Relaxed point defects in SrW2O6 (C2/m)

Each is one defect in a periodic cell, named by the atoms that it adds and removes. Nearby atoms may have rearranged, and its site needn't be the most stable one. Unless it was free, the lattice is the bulk crystal's, which may come from another functional.

One W vacancy (O48Sr8W15, net moment 10 μB), relaxed in r2SCAN+U:
71
Lattice="0.305 0 -10.5325 -0.1525 9.6126 5.2662 9.7792 0 15.7218" pbc="T T T"
O 2.242 0.087 -6.841
O 3.294 0.007 -3.678
O 1.062 1.767 -3.664
O 0.729 4.859 -3.697
O 1.14 7.9 -3.67
W 2.57 1.497 -2.633
W 0.076 3.35 -2.633
W 0.076 6.41 -2.633
O 4.173 1.925 -1.604
O 1.597 3.026 -1.575
O 1.602 6.667 -1.56
O 2.05 0 -1.486
Sr 5.118 0.004 -0.038
Sr 2.628 4.789 -0.028
Sr 0.088 9.528 0.016
O 0.962 1.601 1.437
O 6.064 1.925 1.527
O 5.566 4.675 1.523
O 0.642 5.052 1.455
O 3.465 2.877 1.592
O 3.465 6.538 1.61
O 0.939 7.846 1.633
O 3.291 0.053 1.66
W 7.666 1.497 2.556
W 2.27 1.693 2.579
W -0.076 6.137 2.633
W 5.051 6.254 2.597
W 2.47 8.048 2.665
W 5.073 3.138 2.752
O 6.943 0.007 3.601
O 6.691 3.04 3.645
O 6.597 6.549 3.618
O 4.235 1.843 3.718
O 4.423 4.66 3.705
O 1.457 6.594 3.707
O 4.057 7.762 3.677
O 1.717 2.826 3.796
Sr 2.273 4.806 5.194
Sr 7.659 4.806 5.262
O 5.697 1.843 6.738
O 8.215 2.826 6.659
O 8.475 6.594 6.749
O 7.995 0.087 6.764
O 3.241 3.04 6.811
O 5.508 4.66 6.75
O 3.335 6.549 6.838
O 5.874 7.762 6.779
W 4.858 3.138 7.703
W 7.462 8.048 7.79
W 7.662 1.693 7.876
W 4.88 6.254 7.858
W 2.402 8.165 7.874
O 6.64 0.053 8.795
O 6.466 6.538 8.846
O 8.993 7.846 8.823
O 6.466 2.877 8.863
O 4.366 4.675 8.932
O 8.969 1.601 9.018
O 9.29 5.052 9.001
O 3.903 7.719 8.961
Sr 9.843 9.528 10.44
Sr 7.303 4.789 10.483
Sr 4.813 9.518 10.494
O 7.881 0 11.941
O 8.334 3.026 12.03
O 8.33 6.667 12.015
O 5.724 7.719 12.027
W 7.225 8.165 13.114
O 8.87 1.767 14.12
O 8.791 7.9 14.126
O 9.203 4.859 14.152
